Relaxed structures: P-3m1 CaMg2Sb2(0001) on Cmce BaB2Se6(001)

7 cells of CaMg2Sb2(0001) on 3 of BaB2Se6(001), with [1-100] along [010]; the film is strained by +4.0% and −4.5% in the plane and +0.4% along its normal. The learned potential PET-MAD placed the film on the substrate, for up to three pairs of terminations. DFT then relaxed up to 6 Å on each side of the interface, with the rest of the substrate held and the rest of the film rigid, and the same atoms of each slab alone.

The interface (24 B, 12 Ba, 21 Ca, 42 Mg, 42 Sb and 72 Se atoms), relaxed in r2SCAN+rVV10:
213
Lattice="-4.3375 6.3585 0 -11.813 -12.7171 0 0 0 56" pbc="T T F"
Se -12.015 -2.417 7.57
Se -5.186 -2.417 7.57
Se -2.694 3.942 7.57
Se -11.388 -9.545 7.93
Se -12.435 -5.601 7.935
Se -5.606 -5.601 7.935
Se -8.896 -3.186 7.93
Se -3.114 0.757 7.935
Se -6.405 3.172 7.93
B -12.971 -8.767 8.937
B -12.583 -3.843 8.938
B -5.754 -3.843 8.938
B -10.48 -2.409 8.937
B -3.65 -2.409 8.937
B -3.262 2.515 8.938
Ba -9.344 -6.337 9.304
Ba -6.852 0.021 9.304
Ba -0.023 0.021 9.304
Se -10.014 -9.804 9.858
Se -12.703 -6.977 9.862
Se -7.522 -3.446 9.858
Se -10.211 -0.619 9.862
Se -3.382 -0.619 9.862
Se -5.031 2.913 9.858
Se -11.171 -3.651 10.466
Se -4.342 -3.651 10.466
Se -1.85 2.708 10.466
Se -8.882 -7.002 12.696
Se -6.39 -0.644 12.696
Se -3.898 5.715 12.696
Se -10.665 -10.211 13.161
Se -12.073 -6.513 13.161
Se -8.173 -3.853 13.161
Se -9.581 -0.155 13.161
Se -2.752 -0.155 13.161
Se -5.681 2.506 13.161
B -10.38 -7.081 14.135
B -15.091 -5.636 14.135
B -8.262 -5.636 14.135
Ba -11.49 -3.179 14.135
Ba -4.661 -3.179 14.135
B -7.888 -0.723 14.135
B -1.059 -0.723 14.135
B -5.77 0.722 14.135
Ba -2.169 3.179 14.135
Se -10.469 -8.864 15.109
Se -13.399 -6.204 15.109
Se -6.569 -6.204 15.109
Se -7.978 -2.506 15.109
Se -4.077 0.155 15.109
Se -5.486 3.853 15.109
Se -9.76 -5.715 15.573
Se -7.269 0.644 15.573
Se -0.439 0.644 15.573
Se -11.929 -2.535 17.846
Se -5.1 -2.535 17.846
Se -2.608 3.823 17.846
Se -11.23 -9.383 18.31
Se -12.638 -5.685 18.31
Se -5.809 -5.685 18.31
Se -8.738 -3.025 18.31
Se -3.317 0.673 18.31
Se -6.246 3.334 18.31
B -12.923 -8.815 19.284
Ba -9.321 -6.359 19.284
B -12.549 -3.902 19.284
B -5.72 -3.902 19.284
B -10.431 -2.457 19.284
B -3.601 -2.457 19.284
Ba -6.829 0 19.284
Ba 0 0 19.284
B -3.228 2.457 19.284
Se -9.904 -9.692 20.258
Se -12.834 -7.032 20.258
Se -7.413 -3.334 20.258
Se -10.342 -0.674 20.258
Se -3.512 -0.674 20.258
Se -4.921 3.025 20.258
Se -11.051 -3.823 20.723
Se -4.221 -3.823 20.723
Se -1.73 2.535 20.723
Se -9.17 -6.607 22.709
Se -12.513 -6.712 23.434
Se -7.811 -3.552 23.44
Se -6.488 -0.461 23.443
Se -4.062 5.855 23.501
Se -10.739 -10.034 23.572
Se -9.745 -0.078 23.565
Ba -11.732 -2.903 23.795
Se -2.935 -0.176 23.944
Se -5.569 2.678 23.881
B -10.652 -6.808 24.152
B -8.421 -5.313 24.155
Ba -4.591 -3.076 24.262
Ba -2.314 3.193 24.356
B -15.127 -5.358 24.705
B -8.139 -0.618 24.683
B -1.218 -0.532 24.95
B -5.895 0.951 24.855
Se -10.213 -8.468 25.32
Se -7.052 -6.352 25.32
Se -10.126 -5.184 25.3
Se -13.361 -5.82 25.699
Se -8.33 -2.421 25.695
Se -7.601 0.833 26.046
Se -12.305 -11.681 26.102
Se -4.333 0.208 26.093
Se -5.467 4.131 26.215
Mg -14.98 -6.885 27.79
Mg -6.771 -1.291 27.777
Mg -10.743 -4.293 27.95
Mg -10.747 -8.683 27.968
Mg -6.677 -5.92 27.967
Mg -2.852 1.314 28.078
Mg -7.089 3.021 28.08
Sb -13.53 -4.548 28.635
Sb -9.488 -1.801 28.629
Sb -13.431 -9.001 28.749
Sb -5.422 -3.538 28.763
Sb -9.311 -6.424 28.91
Sb -1.441 -0.94 28.932
Sb -5.492 0.954 29.002
Ca -12.109 -6.667 30.645
Ca -8.059 -3.906 30.647
Ca -11.88 -11.144 30.652
Ca -12.217 -2.142 30.663
Ca -4.168 -1.291 30.731
Ca -8.299 0.606 30.659
Ca -4.179 3.365 30.733
Sb -10.613 -8.8 32.518
Sb -14.783 -6.961 32.542
Sb -6.621 -6.076 32.521
Sb -10.785 -4.262 32.52
Sb -2.781 1.177 32.525
Sb -6.957 2.997 32.539
Sb -6.815 -1.527 32.552
Mg -13.29 -9.169 33.465
Mg -9.295 -6.444 33.465
Mg -13.461 -4.628 33.465
Mg -5.3 -3.719 33.465
Mg -9.467 -1.903 33.465
Mg -1.306 -0.994 33.465
Mg -5.472 0.822 33.465
Mg -10.634 -8.777 35.432
Mg -14.8 -6.961 35.432
Mg -6.639 -6.052 35.432
Mg -10.805 -4.236 35.432
Mg -6.81 -1.511 35.432
Mg -2.816 1.214 35.432
Mg -6.982 3.031 35.432
Sb -13.317 -9.134 36.37
Sb -9.322 -6.409 36.37
Sb -13.488 -4.592 36.37
Sb -5.327 -3.684 36.37
Sb -9.493 -1.867 36.37
Sb -1.332 -0.959 36.37
Sb -5.499 0.858 36.37
Ca -11.876 -11.245 38.235
Ca -12.047 -6.703 38.235
Ca -8.053 -3.978 38.235
Ca -12.219 -2.161 38.235
Ca -4.058 -1.253 38.235
Ca -8.224 0.564 38.235
Ca -4.229 3.289 38.235
Sb -10.606 -8.814 40.097
Sb -14.772 -6.997 40.097
Sb -6.611 -6.089 40.097
Sb -10.777 -4.272 40.097
Sb -6.782 -1.547 40.097
Sb -2.788 1.178 40.097
Sb -6.954 2.995 40.097
Mg -13.29 -9.169 41.035
Mg -9.295 -6.444 41.035
Mg -13.461 -4.628 41.035
Mg -5.3 -3.719 41.035
Mg -9.467 -1.903 41.035
Mg -1.306 -0.994 41.035
Mg -5.472 0.822 41.035
Mg -10.634 -8.777 43.002
Mg -14.8 -6.961 43.002
Mg -6.639 -6.052 43.002
Mg -10.805 -4.236 43.002
Mg -6.81 -1.511 43.002
Mg -2.816 1.214 43.002
Mg -6.982 3.031 43.002
Sb -13.317 -9.134 43.939
Sb -9.322 -6.409 43.939
Sb -13.488 -4.592 43.939
Sb -5.327 -3.684 43.939
Sb -9.493 -1.867 43.939
Sb -1.332 -0.959 43.939
Sb -5.499 0.858 43.939
Ca -11.859 -11.264 45.775
Ca -12.03 -6.722 45.775
Ca -8.036 -3.997 45.775
Ca -12.202 -2.18 45.775
Ca -4.041 -1.272 45.775
Ca -8.207 0.545 45.775
Ca -4.212 3.27 45.775
Sb -10.607 -8.822 47.746
Sb -14.773 -7.006 47.746
Sb -6.612 -6.097 47.746
Sb -10.778 -4.281 47.746
Sb -6.783 -1.556 47.746
Sb -2.788 1.17 47.746
Sb -6.955 2.986 47.746
Mg -13.283 -9.19 48.351
Mg -9.288 -6.465 48.351
Mg -13.455 -4.648 48.351
Mg -5.294 -3.74 48.351
Mg -9.46 -1.923 48.351
Mg -1.299 -1.014 48.351
Mg -5.465 0.802 48.351

The strained slab of P-3m1 CaMg2Sb2(0001) alone (21 Ca, 42 Mg and 42 Sb atoms), relaxed in r2SCAN+rVV10:
105
Lattice="-4.3375 6.3585 0 -11.813 -12.7171 0 0 0 33.6" pbc="T T F"
Mg -10.693 -8.685 6.684
Mg -14.858 -6.87 6.687
Mg -6.698 -5.96 6.683
Mg -10.864 -4.143 6.682
Mg -6.87 -1.418 6.687
Mg -2.875 1.308 6.682
Mg -7.042 3.123 6.681
Sb -13.37 -9.051 7.288
Sb -9.375 -6.326 7.287
Sb -13.541 -4.51 7.29
Sb -5.38 -3.601 7.288
Sb -9.547 -1.785 7.29
Sb -1.386 -0.877 7.287
Sb -5.552 0.94 7.29
Ca -11.944 -11.138 9.259
Ca -7.947 -8.413 9.26
Ca -12.112 -6.595 9.261
Ca -8.121 -3.873 9.261
Ca -4.12 -1.145 9.26
Ca -8.289 0.672 9.259
Ca -4.298 3.392 9.26
Sb -10.659 -8.729 11.099
Sb -14.826 -6.913 11.099
Sb -6.665 -6.004 11.099
Sb -10.831 -4.187 11.099
Sb -6.835 -1.462 11.099
Sb -2.841 1.262 11.099
Sb -7.007 3.08 11.099
Mg -13.337 -9.093 12.033
Mg -9.342 -6.368 12.033
Mg -13.508 -4.552 12.033
Mg -5.347 -3.643 12.033
Mg -9.513 -1.827 12.033
Mg -1.352 -0.918 12.033
Mg -5.519 0.899 12.033
Mg -10.68 -8.701 14
Mg -14.847 -6.885 14
Mg -6.686 -5.976 14
Mg -10.852 -4.16 14
Mg -6.857 -1.435 14
Mg -2.862 1.291 14
Mg -7.028 3.107 14
Sb -13.363 -9.058 14.937
Sb -9.369 -6.333 14.937
Sb -13.535 -4.516 14.937
Sb -5.374 -3.608 14.937
Sb -9.54 -1.791 14.937
Sb -1.379 -0.883 14.937
Sb -5.545 0.934 14.937
Ca -11.923 -11.169 16.802
Ca -7.928 -8.444 16.802
Ca -12.094 -6.627 16.802
Ca -8.099 -3.902 16.802
Ca -4.104 -1.177 16.802
Ca -8.271 0.64 16.802
Ca -4.276 3.365 16.802
Sb -10.652 -8.738 18.665
Sb -14.819 -6.921 18.665
Sb -6.658 -6.013 18.665
Sb -10.824 -4.196 18.665
Sb -6.829 -1.471 18.665
Sb -2.834 1.254 18.665
Sb -7 3.071 18.665
Mg -13.337 -9.093 19.602
Mg -9.342 -6.368 19.602
Mg -13.508 -4.552 19.602
Mg -5.347 -3.643 19.602
Mg -9.513 -1.827 19.602
Mg -1.352 -0.918 19.602
Mg -5.519 0.899 19.602
Mg -10.68 -8.701 21.569
Mg -14.847 -6.885 21.569
Mg -6.686 -5.976 21.569
Mg -10.852 -4.16 21.569
Mg -6.857 -1.435 21.569
Mg -2.862 1.291 21.569
Mg -7.028 3.107 21.569
Sb -13.363 -9.058 22.507
Sb -9.369 -6.333 22.507
Sb -13.535 -4.516 22.507
Sb -5.374 -3.608 22.507
Sb -9.54 -1.791 22.507
Sb -1.379 -0.883 22.507
Sb -5.545 0.934 22.507
Ca -11.906 -11.188 24.342
Ca -7.911 -8.463 24.342
Ca -12.077 -6.646 24.342
Ca -8.082 -3.921 24.342
Ca -4.088 -1.196 24.342
Ca -8.254 0.621 24.342
Ca -4.259 3.346 24.342
Sb -10.653 -8.746 26.313
Sb -14.819 -6.929 26.313
Sb -6.659 -6.021 26.313
Sb -10.825 -4.205 26.313
Sb -6.83 -1.479 26.313
Sb -2.835 1.246 26.313
Sb -7.001 3.062 26.313
Mg -13.33 -9.114 26.919
Mg -9.335 -6.388 26.919
Mg -13.501 -4.572 26.919
Mg -5.34 -3.663 26.919
Mg -9.507 -1.847 26.919
Mg -1.346 -0.938 26.919
Mg -5.512 0.878 26.919
